Relaxed structures: AlY on amorphous ZrO2

The learned potential PET-MAD made the oxide and the electrode by melting and quenching. DFT then relaxed the atoms toward forces of 0.1 eV/Å.

A periodic stack of oxide and electrode (Al25O84Y24Zr42), relaxed in r2SCAN:
175
Lattice="10.5 0 0 0 10.5 0 0 0 25.3679" pbc="T T T"
Zr 3.256 2.665 0.033
Zr 0.972 5.851 0.123
O 8.02 8.108 0.245
Zr 6.574 1.025 0.74
O 4.605 8.17 0.694
Zr 9.967 2.35 0.834
O 5.216 2.842 0.834
O 0.035 7.663 1.009
O 10.479 0.312 1.117
O 3.029 0.771 1.203
O 7.872 2.747 1.191
O 0.193 4.27 1.208
Zr 6.502 4.347 1.565
O 4.715 5.768 1.699
O 2.8 3.31 1.925
O 2.391 8.896 1.896
O 1.974 6.106 2.019
O 7.412 10.037 2.106
Zr 7.358 8.016 2.158
O 7.671 5.866 2.432
O 5.5 1.015 2.547
Zr 3.915 7.46 2.516
Zr 1.564 0.388 2.635
O 0.438 2.202 2.684
Zr 0.762 7.587 2.9
Zr 1.255 4.1 3.132
Zr 4.121 2.441 3.206
O 5.652 8.292 3.259
O 5.726 3.826 3.463
O 8.748 7.958 3.703
O 0.484 9.477 3.693
O 0.078 5.821 3.784
O 2.847 1.075 3.974
Zr 6.428 0.052 4.061
O 2.575 7.576 4.105
Zr 8.577 5.713 4.188
O 2.912 3.882 4.364
O 8.385 3.796 4.47
O 8.243 0.559 4.688
O 5.366 1.673 5.098
O 0.531 3.361 5.051
O 6.856 5.97 5.29
Zr 9.555 9.378 5.272
Zr 6.185 3.864 5.496
Zr 9.365 2.327 5.705
O 5.658 9.579 5.681
Zr 2.47 7.808 6.048
O 10.402 0.509 6.077
O 0.358 7.962 6.139
Zr 2.174 3.669 6.298
O 4.367 7.193 6.356
O 4.494 4.047 6.537
Zr 6.362 7.629 6.462
O 7.44 2.703 6.559
O 8.119 8.817 6.591
O 2.903 9.725 6.587
Zr 4.5 0.498 6.66
O 2.052 5.775 6.733
O 2.991 1.915 7.188
Y 1.338 0.414 7.677
Y 4.049 5.668 7.926
Y 0.141 6.349 7.92
Al 10.411 3.114 8.423
Al 7.393 5.96 8.64
Y 7.246 2.523 8.659
Y 8.312 9.065 8.818
Al 5.511 0.162 9.48
Y 3.525 2.517 9.489
Al 5.596 7.827 9.518
Al 0.82 8.811 9.845
Al 1.319 4.491 10.161
Al 5.622 4.901 10.357
Al 2.932 10.188 10.605
Y 8.791 4.186 10.757
Y 3.145 6.819 10.986
Y 0.194 1.406 11.105
Al 0.019 6.688 11.096
Al 7.756 0.62 11.156
Al 9.352 9.221 11.68
Y 7.588 6.83 11.792
Y 5.416 9.303 12.231
Y 5.906 2.555 12.269
Al 3.12 3.982 12.354
Y 1.302 8.759 13.105
Al 5.143 5.831 13.189
Al 8.721 2.392 13.345
Y 2.906 1.198 13.431
Y 0.168 4.66 13.377
Al 2.7 6.191 13.92
Al 7.41 4.744 14.218
Al 9.423 7.248 14.213
Y 8.263 10.095 14.334
Al 6.696 7.413 14.67
Al 5.479 0.644 14.924
Al 4.776 3.162 14.882
Al 0.19 1.665 15.028
Al 2.287 3.798 15.11
Y 3.913 8.575 15.201
Al 1.263 9.846 15.929
Y 7.461 2.545 16.438
Y 1.276 6.711 16.43
Al 0.071 3.844 16.559
Y 5.141 5.507 16.603
Al 9.52 8.778 16.696
Y 8.444 5.933 16.816
Y 3.049 1.541 17.002
Y 6.407 9.063 17.426
O 6.722 3.982 18.011
Y 10.056 1.128 18.219
O 4.181 5.138 18.534
O 5.265 0.111 18.721
O 1.452 6.843 18.688
O 7.906 1.633 18.809
O 8.624 5.801 18.971
O 1.691 0.578 19.083
O 3.572 2.248 19.096
Zr 0.991 8.96 19.063
Zr 0.206 5.13 19.213
Zr 5.158 3.568 19.398
O 7.233 8.932 19.556
O 10.423 2.812 19.718
Zr 8.336 3.678 19.672
Zr 3.243 6.467 19.725
O 9.798 9.963 19.74
O 3.005 8.694 19.848
Zr 3.593 0.088 19.909
Zr 7.144 6.813 19.966
Zr 6.806 0.414 20.063
Zr 1.836 2.654 20.276
O 1.984 4.769 20.283
O 5.164 7.082 20.392
O 6.637 4.713 20.537
O 5.668 2.035 21.013
O 9.71 5.02 21
O 4.2 4.225 21.117
O 0.643 8.284 21.172
O 5.067 10.006 21.427
Zr 9.249 9.102 21.514
O 2.713 1.102 21.569
O 8.331 2.87 21.671
O 7.903 7.51 21.759
O 3 6.8 21.855
O 7.672 10.44 21.87
Zr 4.777 8.045 22.156
O 1.3 3.171 22.321
Zr 5.998 3.914 22.407
O 10.128 0.353 22.55
Zr 2.863 4.739 22.631
Zr 4.772 1.016 22.947
Zr 9.686 4.452 22.881
O 7.641 5.011 23.015
Zr 1.498 7.895 23.01
Zr 8.355 1.441 23.086
Zr 1.287 1.266 23.248
O 4.802 5.464 23.191
O 1.035 5.766 23.217
O 3.333 9.01 23.165
O 4.109 2.983 23.352
O 9.686 8.25 23.485
O 6.473 2.122 23.591
O 5.879 7.668 23.73
Zr 7.852 6.854 23.933
O 3.101 0.884 24.118
O 9.575 2.761 24.071
O 1.192 9.631 24.379
O 9.508 5.727 24.55
O 5.29 0.114 24.816
O 2.485 7.281 24.83
O 2.846 4.718 24.851
O 8.328 0.428 24.964
O 1.258 2.271 25.024
Zr 4.593 6.316 25.066
O 6.543 5.624 25.327
Zr 9.753 9.341 25.29
Zr 3.196 9.565 25.328

A periodic stack of oxide and electrode (Al25O84Y24Zr42), relaxed in r2SCAN:
175
Lattice="10.5 0 0 0 10.5 0 0 0 25.6484" pbc="T T T"
Zr 6.606 0.996 0.123
O 2.723 9.241 0.163
Zr 6.661 5.757 0.37
Zr 1.579 3.535 0.573
Zr 8.861 3.443 0.982
O 2.153 1.577 1.133
O 0.015 4.888 1.089
Zr 8.821 9.024 1.169
O 4.845 1.268 1.258
O 2.918 6.94 1.364
O 10.449 7.449 1.551
O 10.441 2.485 1.658
O 7.68 0.297 1.795
O 3.07 3.937 1.909
Zr 1.728 8.704 1.871
O 8.155 5.293 1.959
O 5.564 5.4 2.035
O 0.028 9.958 1.988
O 7.308 2.901 2.152
O 7.899 8.148 2.676
Zr 3.424 1.964 2.86
O 2.641 10.323 2.933
Zr 3.551 5.803 3.032
Zr 10.011 5.925 2.958
Zr 0.271 1.097 3.181
Zr 6.98 1.167 3.506
Zr 6.835 4.541 3.509
O 1.365 5.307 3.502
O 5.246 2.362 3.567
O 2.271 7.893 3.671
O 5.632 10.024 3.658
O 9.068 1.812 3.876
O 1.607 2.4 3.936
O 4.789 7.431 3.871
O 9.079 4.685 4.373
O 4.985 4.808 4.363
Zr 6.844 8.449 4.364
Zr 3.81 9.329 4.434
O 10.066 7.283 4.488
O 7.825 10.273 4.826
O 7.042 6.276 4.948
O 3.693 0.977 5.091
O 6.97 2.942 5.07
O 0.365 0.292 5.222
Zr 1.708 4.115 5.201
O 2.986 5.982 5.406
Zr 4.683 2.966 5.506
Zr 1.403 7.451 5.536
Zr 8.953 2.843 5.688
Zr 4.983 6.332 5.858
O 2.45 9.233 5.922
O 5.32 8.453 6.011
Zr 8.937 6.375 6.134
O 7.973 8.259 6.244
Zr 2.017 1.024 6.346
Zr 9.285 9.939 6.277
O 0.409 2.941 6.372
O 0.542 5.635 6.358
O 2.881 2.966 6.505
O 5.2 4.529 6.826
O 10.496 8.274 6.813
O 8.701 1.349 7.03
O 8.578 4.407 7.003
Y 6.397 8.711 7.934
Y 6.677 4.069 8.232
Y 0.165 4.42 8.2
Al 3.531 10.25 8.71
Y 0.288 8.325 8.966
Al 3.616 7.44 9.059
Al 8.406 6.472 9.165
Y 8.798 1.101 9.259
Al 1.282 0.787 9.472
Al 5.664 1.129 9.516
Al 3.886 4.015 10.218
Al 8.604 4.106 10.494
Al 8.138 8.767 10.639
Al 4.997 9.164 10.682
Y 5.972 6.262 10.882
Al 2.36 9.147 10.937
Al 6.215 3.046 11.334
Y 0.938 3.203 11.302
Y 2.203 6.162 11.415
Al 9.609 6.356 11.662
Y 3.583 1.245 11.844
Y 10.424 10.435 12.358
Y 6.737 0.192 12.538
Al 8.864 2.392 12.548
Al 7.585 4.67 12.952
Y 4.016 8.53 13.527
Y 7.652 7.65 13.625
Y 4.475 4.24 13.887
Al 1.862 2.469 14.121
Y 0.688 7.795 14.243
Y 10.255 4.686 14.509
Al 4.291 1.032 14.955
Al 1.809 10.466 14.968
Y 7.217 2.158 15.077
Al 8.932 9.925 15.088
Al 7.222 5.12 15.487
Al 10.202 1.695 15.625
Al 2.825 5.933 15.668
Al 6.248 9.644 15.694
Al 5.5 6.998 15.825
Y 3.337 8.717 16.837
Y 8.344 7.464 16.987
Al 0.764 6.679 17.139
Al 0.415 9.417 17.082
Y 1.937 3.13 17.354
Y 9.008 3.733 17.557
Y 5.153 4.599 17.584
Y 5.127 1.146 18.05
Y 8.384 0.212 18.166
O 4.088 9.713 18.578
O 3.081 1.718 18.838
O 0.346 3.718 18.835
O 8.005 8.526 18.841
O 3.232 4.473 18.994
O 5.43 3.078 19.342
O 6.52 0.158 19.43
Zr 5.961 8.688 19.365
O 8.238 3.594 19.585
Zr 2.657 6.321 19.571
Zr 10.142 8.465 19.741
Zr 2.547 10.331 19.906
O 4.383 7.278 19.987
O 9.315 10.465 20.185
O 9.322 6.522 20.269
Zr 9.995 4.52 20.448
Zr 3.548 2.975 20.466
O 1.2 5.681 20.798
Zr 6.764 3.299 20.942
O 6.701 7.532 20.95
O 1.191 9.156 21.016
O 2.141 1.53 21.133
O 4.101 9.944 21.069
O 4.965 2.118 21.786
O 5.421 4.622 21.769
O 8.195 4.677 21.938
Zr 8.628 0.147 21.999
O 10.492 3.311 22.006
Zr 4.97 6.747 21.96
Zr 8.366 6.814 22.039
O 7.876 2.09 22.221
O 9.35 8.652 22.238
O 2.714 3.761 22.282
Zr 1.901 5.684 22.744
O 6.78 9.967 22.67
Zr 4.859 0.076 22.757
O 10.362 0.619 23.003
Zr 1.453 2.103 23.011
O 10.161 6.082 23.168
O 4.7 8.356 23.229
Zr 0.843 9.215 23.19
O 2.138 7.703 23.309
O 6.808 6.731 23.353
Zr 8.968 3.453 23.486
O 2.541 0.276 23.555
Zr 4.587 3.633 23.572
O 3.89 5.744 23.627
O 5.104 1.71 24.244
Zr 6.536 8.483 24.405
O 0.208 3.073 24.549
O 2.825 2.772 24.611
O 10.463 8.473 24.843
O 5.852 4.308 24.903
O 8.579 4.853 25.006
O 1.678 5.702 24.957
Zr 3.355 7.269 25.032
O 5.244 10.018 24.988
O 8.056 2.297 25.076
Zr 10.168 6.403 25.214
O 7.832 9.909 25.161
Zr 3.464 0.733 25.492
O 5.348 7.277 25.626
O 8.071 7.378 25.628

A periodic stack of oxide and electrode (Al25O84Y24Zr42), relaxed in r2SCAN:
175
Lattice="10.5 0 0 0 10.5 0 0 0 25.8839" pbc="T T T"
Zr 4.419 0.122 0.018
Zr 7.581 9.574 0.066
O 9.008 3.51 0.246
Zr 7.258 2.155 0.256
Zr 4.041 4.024 0.337
O 2.511 2.463 0.404
O 5.489 5.541 0.381
O 1.509 8.03 0.421
O 8.742 0.821 0.826
O 2.466 5.25 0.776
O 9.492 8.967 0.869
O 1.035 0.071 1.196
O 6.124 0.319 1.246
O 10.476 6.013 1.335
O 4.216 8.58 1.28
Zr 5.649 7.209 1.527
O 7.894 5.796 1.597
O 3.462 0.387 1.833
O 0.599 3.293 1.811
O 7.047 3.248 1.9
O 7.191 8.444 1.918
Zr 9.087 7.386 2.138
Zr 2.261 8.947 2.066
O 4.341 3.281 2.275
Zr 9.008 3.966 2.392
Zr 9.893 0.184 2.458
Zr 2.383 2.103 2.472
Zr 1.451 5.267 2.618
O 2.42 7.006 2.977
Zr 5.05 0.197 3.212
O 0.21 8.688 3.153
O 9.341 2.155 3.33
O 5.309 6.795 3.458
Zr 5.946 3.423 3.644
O 1.139 0.831 3.659
O 2.21 3.716 3.718
O 10.169 5.146 3.726
O 3.467 9.352 3.908
O 6.396 1.537 4.093
O 7.676 4.423 4.078
O 8.547 7.347 4.119
O 3.716 1.465 4.266
O 6.133 9.536 4.387
O 9.087 10.342 4.36
Zr 3.23 7.28 4.855
Zr 6.596 7.629 4.866
Zr 10.22 1.761 5.196
O 4.969 4.192 5.236
Zr 2.421 0.087 5.34
Zr 10.142 8.649 5.254
Zr 8.96 5.274 5.506
O 1.74 8.437 5.522
Zr 7.408 0.322 5.589
O 2.432 5.599 5.552
Zr 2.987 3.702 5.656
O 1.735 2.092 6.089
O 4.82 7.678 6.051
O 9.636 3.462 6.162
O 7.144 6.181 6.222
O 7.889 8.912 6.222
O 0.451 10.427 6.179
O 9.849 6.956 6.374
O 6.619 1.402 7.049
O 3.377 10.459 7.115
Zr 5.814 4.83 7.226
O 3.882 3.679 7.529
Y 8.312 2.635 7.819
Y 8.253 7.537 7.89
Y 4.249 8.387 8.111
Y 4.742 1.513 8.157
Y 1.274 0.389 8.389
Y 3.315 4.777 9.484
Al 6.086 6.267 9.563
Al 9.302 9.866 9.743
Y 1.004 7.587 9.94
Al 6.021 3.548 10.019
Al 5.936 9.97 10.117
Y 8.932 4.943 10.358
Al 3.094 9.671 10.559
Al 0.2 2.345 10.733
Al 4.636 7.619 11.265
Y 3.215 1.993 11.37
Y 7.789 1.546 11.52
Y 7.755 8.075 11.567
Al 1.296 4.655 11.928
Al 6.098 5.331 11.926
Y 0.579 10.093 12.25
Al 10.416 6.946 12.625
Y 5.215 10.26 13.154
Y 2.664 7.63 13.576
Y 4.23 3.807 13.74
Y 8.489 4.924 13.706
Al 8.559 10.414 13.958
Y 0.045 2.289 14.184
Y 5.669 7.087 14.421
Al 8.441 7.921 14.435
Al 6.905 1.975 14.528
Al 1.39 4.896 14.518
Al 2.808 0.969 14.635
Al 0.737 9.636 15.338
Al 0.132 6.978 15.396
Al 6.714 9.824 15.886
Al 3.448 5.702 16.017
Al 3.98 9.478 15.985
Al 5.869 4.619 16.122
Al 2.574 3.155 16.276
Al 8.145 3.358 16.308
Al 8.024 6.04 16.421
Al 8.899 0.919 16.586
Y 0.124 4.555 17.309
Y 5.462 1.9 17.388
Y 9.011 8.565 17.396
Y 1.414 0.873 17.748
Y 1.996 7.816 17.658
Y 5.58 7.37 17.997
O 1.173 5.974 18.702
Zr 7.56 4.718 18.97
O 1.967 9.592 19.079
O 4.479 0.928 19.277
O 6.559 2.924 19.297
O 3.645 7.303 19.262
O 3.916 3.708 19.44
O 9.859 8.106 19.372
O 9.518 4.244 19.612
Zr 2.925 5.386 19.652
Zr 4.02 9.53 19.686
O 0.527 1.22 19.868
O 5.86 8.792 19.864
O 6.418 6.122 20.283
Zr 10.281 6.21 20.268
Zr 7.777 8.02 20.38
Zr 0.329 9.626 20.411
Zr 5.047 2.495 20.519
Zr 10.451 2.801 20.897
O 8.85 9.859 20.97
O 1.191 4.654 21.061
O 1.282 7.66 21.091
O 3.651 5.352 21.577
O 3.5 9.839 21.719
O 9.059 6.906 21.752
O 6.118 0.929 22.025
O 8.97 2.078 21.998
O 5.897 3.795 22.024
Zr 5.612 5.838 22.1
O 3.66 2.389 22.174
O 0.969 9.99 22.277
O 1.227 2.506 22.453
O 7.105 8.808 22.528
Zr 8.082 0.422 22.567
O 4.445 7.636 22.7
Zr 2.416 4.231 22.818
Zr 2.26 8.046 22.781
Zr 2.315 0.818 22.984
Zr 5.252 9.463 22.971
O 7.025 6.072 23.506
Zr 5.434 2.468 23.59
Zr 8.677 7.566 23.615
O 2.251 6.213 23.678
O 4.24 0.707 23.923
O 0.347 7.874 23.984
O 4.025 3.99 24.156
O 8.984 9.64 24.215
O 2.478 9.546 24.339
O 7.113 0.912 24.435
O 1.047 4.175 24.536
O 0.768 1.053 24.569
O 6.871 3.586 24.656
O 9.438 5.903 24.671
O 5.616 9.251 24.986
Zr 0.485 9.598 25.224
Zr 0.915 6.231 25.283
Zr 7.603 5.32 25.397
O 7.582 7.566 25.44
Zr 0.504 2.721 25.694
O 5.117 2.174 25.754

A periodic stack of oxide and electrode (Al25O84Y24Zr42), relaxed in r2SCAN:
175
Lattice="10.5 0 0 0 10.5 0 0 0 25.0182" pbc="T T T"
O 1.874 5.974 0.025
Zr 6.99 8.671 0.048
O 5.824 3.905 0.089
Zr 0.148 7.185 0.079
Zr 3.227 9.361 0.068
Zr 7.471 5.284 0.224
Zr 6.73 1.955 0.445
O 8.43 3.093 0.385
O 7.716 0.025 0.495
Zr 3.977 5.838 0.533
O 8.145 7.252 1.16
O 10.178 1.307 1.308
O 3.484 7.702 1.359
O 5.097 1.411 1.543
O 0.252 3.814 1.477
O 10.293 9.057 1.511
O 2.477 10.491 1.579
O 3.197 4.342 1.846
O 5.83 8.983 1.861
O 5.391 5.999 2.141
O 7.936 4.652 2.208
O 0.24 6.585 2.218
O 7.447 1.859 2.502
Zr 9.216 2.885 2.599
Zr 0.835 0.082 2.702
Zr 3.883 2.526 2.717
Zr 1.323 4.963 2.755
Zr 9.15 7.812 2.925
Zr 6.465 0.094 3.042
Zr 4.661 7.787 3.091
O 8.242 9.583 3.339
O 2.013 2.301 3.355
Zr 6.604 5.147 3.593
O 10.051 1.351 3.932
O 5.047 3.698 3.986
O 10.34 4.172 3.996
O 4.772 1.122 4.102
O 7.773 6.799 4.093
O 3.119 8.587 4.188
O 0.084 8.915 4.242
O 2.358 5.922 4.304
O 5.691 9.092 4.388
O 5.194 6.413 4.706
O 7.636 3.791 4.84
O 7.296 0.859 4.968
Zr 9.026 10.348 5.199
Zr 1.18 2.14 5.303
Zr 1.544 7.691 5.33
Zr 6.056 2.407 5.433
Zr 3.961 10.112 5.478
Zr 3.779 5.188 5.827
Zr 9.289 4.728 5.857
O 10.415 6.462 5.928
Zr 6.534 7.584 5.9
O 2.607 3.477 6.009
O 8.139 8.869 6.301
O 0.052 0.457 6.434
O 10.183 3.047 6.426
O 7.712 5.976 6.641
O 5.065 1.07 6.72
O 5.22 3.843 6.698
O 2.823 6.798 6.847
O 5.025 8.816 6.806
Al 1.631 10.226 7.08
Y 9.252 7.452 7.693
Y 3.578 2.413 7.803
Al 4.332 7.468 7.825
Y 9.794 1.727 8.209
Y 6.301 5.119 8.223
Y 6.362 10.331 8.159
Y 1.923 6 8.954
Al 0.977 8.918 9.361
Al 9.418 4.646 9.451
Al 7.129 2.561 9.65
Al 7.136 7.766 9.811
Al 3.713 9.196 9.848
Al 1.26 3.166 9.941
Al 8.926 9.793 10.079
Al 4.629 1.274 10.447
Al 4.771 6.799 10.544
Al 9.866 7.164 10.663
Y 1.774 0.543 11.407
Y 3.711 4.161 11.612
Y 9.39 1.967 11.696
Al 0.384 4.92 11.809
Y 7.361 5.446 11.919
Y 5.957 9.424 11.998
Al 6.471 2.261 12.115
Y 2.235 7.619 12.131
Al 9.597 9.418 12.806
Al 1.486 2.907 13.413
Al 9.844 6.797 13.505
Y 4.15 1.474 13.742
Al 5.094 6.898 13.8
Al 6.303 3.503 14.338
Al 1.532 5.488 14.318
Al 7.613 8.071 14.343
Al 3.685 9.105 14.38
Y 7.558 0.682 14.548
Y 9.279 3.892 14.472
Al 0.22 0.923 14.667
Al 1.025 8.617 14.722
Al 4.048 4.598 14.823
Y 6.759 5.824 16.303
Y 3.284 6.952 16.466
Y 5.737 9.249 16.615
Y 1.837 3.485 16.677
Y 10.124 6.182 16.716
Y 9.357 9.331 16.921
Y 2.22 10.424 16.981
Y 5.317 2.307 17.094
O 3.161 1.915 17.442
Y 9.168 2.279 17.364
O 5.306 0.389 18.287
O 0.603 9.401 18.299
O 7.2 2.24 18.404
O 0.553 2.231 18.543
O 6.727 5.771 18.542
O 3.365 6.652 18.664
O 0.174 6.148 18.892
O 4.842 3.602 19.04
O 2.173 4.141 19.034
O 6.094 8.653 19.018
Zr 1.596 7.657 19.099
Zr 7.302 0.279 19.172
Zr 7.632 7.442 19.361
Zr 2.977 2.229 19.537
Zr 7.024 3.984 19.468
Zr 0.09 4.184 19.565
Zr 4.243 9.662 19.643
O 8.661 9.235 19.737
Zr 0.311 0.257 19.877
Zr 3.827 5.192 19.981
O 9.053 1.373 20.31
O 2.273 9.195 20.344
O 8.671 4.452 20.576
O 4.15 0.934 20.786
O 1.464 1.683 20.948
O 6.498 3.023 21.238
O 5.412 5.701 21.248
O 2.662 6.629 21.249
O 8.527 7.11 21.297
O 6.953 0.094 21.353
O 3.34 3.76 21.518
O 0.557 4.78 21.523
O 4.653 8.85 21.572
O 0.107 9.42 21.62
Zr 8.189 1.993 22.014
Zr 8.548 9.16 21.979
Zr 9.239 5.452 22.329
Zr 1.918 8.547 22.284
Zr 5.161 0.243 22.556
Zr 5.173 7.178 22.672
Zr 2.32 1.879 22.751
Zr 5.424 3.753 22.849
O 9.42 3.277 22.914
Zr 2.055 5.392 22.864
O 0.578 6.904 22.962
O 6.808 8.459 22.993
O 8.921 0.406 23.096
O 2.924 10.338 23.077
O 7.243 4.992 23.18
O 4.252 2.064 23.325
O 6.626 1.79 23.433
O 4.111 5.259 23.546
O 3.387 7.696 23.638
O 1.673 3.574 23.768
O 0.768 1.231 23.991
O 9.092 8.51 24.101
O 1.211 8.966 24.422
O 5.12 9.818 24.422
O 9.454 5.538 24.487
Zr 10.424 2.973 24.682
O 5.848 6.804 24.727
Zr 9.959 10.298 24.795

A periodic stack of oxide and electrode (Al25O84Y24Zr42), relaxed in r2SCAN:
175
Lattice="10.5 0 0 0 10.5 0 0 0 26.0939" pbc="T T T"
O 8.019 6.096 0.065
Zr 2.233 7.405 0.195
Zr 2.211 2.251 0.311
Zr 9.66 9.943 0.447
Zr 7.323 2.846 0.452
Zr 9.791 5.196 0.753
O 0.739 3.679 0.991
O 3.482 0.841 1.133
O 5.761 9.425 1.107
O 0.646 0.748 1.315
O 0.946 6.285 1.283
O 8.518 1.147 1.411
O 5.898 1.594 1.401
O 3.468 3.625 1.403
O 5.967 4.205 1.491
O 2.929 8.775 1.519
O 3.579 6.225 1.551
O 6.175 6.938 1.774
O 8.554 3.839 1.932
O 8.464 8.93 1.86
Zr 2.083 4.833 2.393
Zr 6.96 10.435 2.388
Zr 10.215 2.336 2.523
Zr 4.527 7.968 2.514
Zr 2.258 0.184 2.593
Zr 7.247 5.5 2.748
O 9.218 6.209 2.682
Zr 4.974 2.944 2.973
O 0.436 4.023 3.479
Zr 9.152 8.049 3.679
O 0.503 9.169 3.719
O 5.795 9.21 3.698
O 6.171 1.315 3.894
O 3.612 1.516 3.86
O 3.358 4.015 3.9
O 1.123 1.348 4.009
O 3.159 9.44 4.019
O 6.238 4.242 4.082
O 1.826 6.197 4.132
O 9.167 1.943 4.319
O 7.389 7.005 4.251
O 4.298 7.052 4.308
O 8.454 9.949 4.3
Zr 0.08 5.198 5.04
Zr 4.622 0.056 5.053
Zr 10.405 0.168 5.15
Zr 2.054 8.095 5.155
Zr 7.616 1.263 5.384
O 10.243 7.227 5.41
Zr 2.424 2.476 5.508
Zr 3.504 5.417 5.494
Zr 6.019 7.99 5.548
O 1.536 4.27 6.021
O 8.767 5 5.955
O 6.359 10.128 6.123
Zr 6.782 4.561 6.32
O 1.146 9.463 6.325
O 6.513 2.528 6.448
O 4.03 3.668 6.416
O 5.351 6.086 6.38
O 3.581 1.088 6.596
O 0.88 1.542 6.63
O 2.736 6.855 6.687
O 8.982 0.538 6.8
Y 9.019 6.966 7.326
Al 10.086 1.45 7.987
Y 2.251 10.366 7.995
Y 4.875 2.549 8.141
Y 7.208 9.973 8.15
Y 4.489 6.949 8.349
Al 6.971 4.905 9.037
Al 7.903 2.433 9.278
Y 10.143 4.373 9.463
Al 9.822 9.19 9.55
Al 4.779 9.893 9.997
Al 2.776 4.403 10.068
Y 7.545 7.328 10.644
Y 1.258 6.991 10.703
Y 0.117 1.246 10.96
Al 5.145 5.382 11.033
Al 2.478 9.896 11.336
Al 7.497 3.907 11.444
Y 7.312 0.511 11.492
Y 4.044 2.24 11.742
Al 1.11 3.875 12.206
Al 9.632 8.889 12.164
Al 9.585 5.673 12.54
Y 4.61 8.182 12.625
Al 3.242 5.347 12.888
Al 7.286 8.885 13.549
Y 1.451 8.067 13.797
Y 6.431 5.293 13.864
Y 8.889 2.857 13.974
Y 1.835 1.244 14.085
Al 9.56 10.36 14.31
Y 5.485 0.73 14.551
Al 3.945 3.517 14.968
Y 1.026 4.773 15.191
Al 3.802 6.436 15.313
Y 9.026 7.303 15.292
Al 3.434 9.159 15.661
Al 6.116 8.503 16.005
Al 6.207 3.046 16.446
Al 10.324 2.383 16.641
Al 8.479 4.487 16.687
Al 1.416 7.307 16.669
Al 6.079 5.861 16.791
Al 2.435 2.467 16.861
Y 7.971 0.458 17.125
Y 0.913 10.148 17.16
Y 4.609 0.454 17.753
Y 3.195 5.188 18.159
Y 8.565 7.024 18.59
Zr 6.482 4.362 19.212
O 1.663 10.412 19.249
O 7.69 0.509 19.251
Zr 1.769 1.984 19.694
O 4.443 9.926 19.683
O 4.569 4.606 19.909
O 7.028 6.223 19.912
O 2.869 6.926 19.905
O 10.082 6.291 19.97
O 1.768 4.155 20.084
O 8.233 3.665 20.186
Zr 2.647 8.915 20.246
O 10.333 2.223 20.293
Zr 8.332 1.631 20.658
Zr 10.167 4.355 20.713
O 3.223 1.592 21.113
Zr 3.241 5.38 21.236
Zr 5.047 0.254 21.422
O 6.342 1.898 21.355
O 8.37 8.155 21.441
O 1.15 8.809 21.615
Zr 6.799 6.683 21.827
Zr 10.246 7.371 21.756
O 4.677 6.736 22.116
O 1.36 6.013 22.211
O 6.154 9.19 22.241
O 3.524 9.474 22.162
O 8.941 5.712 22.297
O 8.728 0.582 22.436
O 0.173 3.637 22.537
O 6.454 4.82 22.587
O 1.06 0.937 22.769
O 3.109 4.005 22.807
O 8.179 3.042 23.111
Zr 2.798 1.964 23.194
Zr 8.076 9.31 23.235
O 4.758 1.27 23.283
Zr 6.199 2.869 23.289
Zr 4.439 8.187 23.534
O 9.958 8.52 23.484
Zr 9.906 2.083 23.701
Zr 1.166 9.664 23.83
Zr 1.355 4.834 23.87
O 7.22 7.223 23.858
Zr 8.185 5.135 24.141
O 2.556 8.116 24.309
O 1.281 2.846 24.583
O 10.138 0.428 24.83
O 2.723 0.521 24.797
O 10.235 5.625 24.794
O 5.4 9.411 24.764
O 6.669 1.605 24.979
O 6.38 4.197 25.048
O 4.006 2.811 25.211
O 2.664 5.44 25.306
O 4.954 6.846 25.33
O 8.064 9.277 25.328
O 8.99 3.477 25.421
Zr 4.869 0.674 25.622
Zr 4.535 4.833 26.032
Zr 6.71 7.811 25.981
O 0.675 8.762 25.966
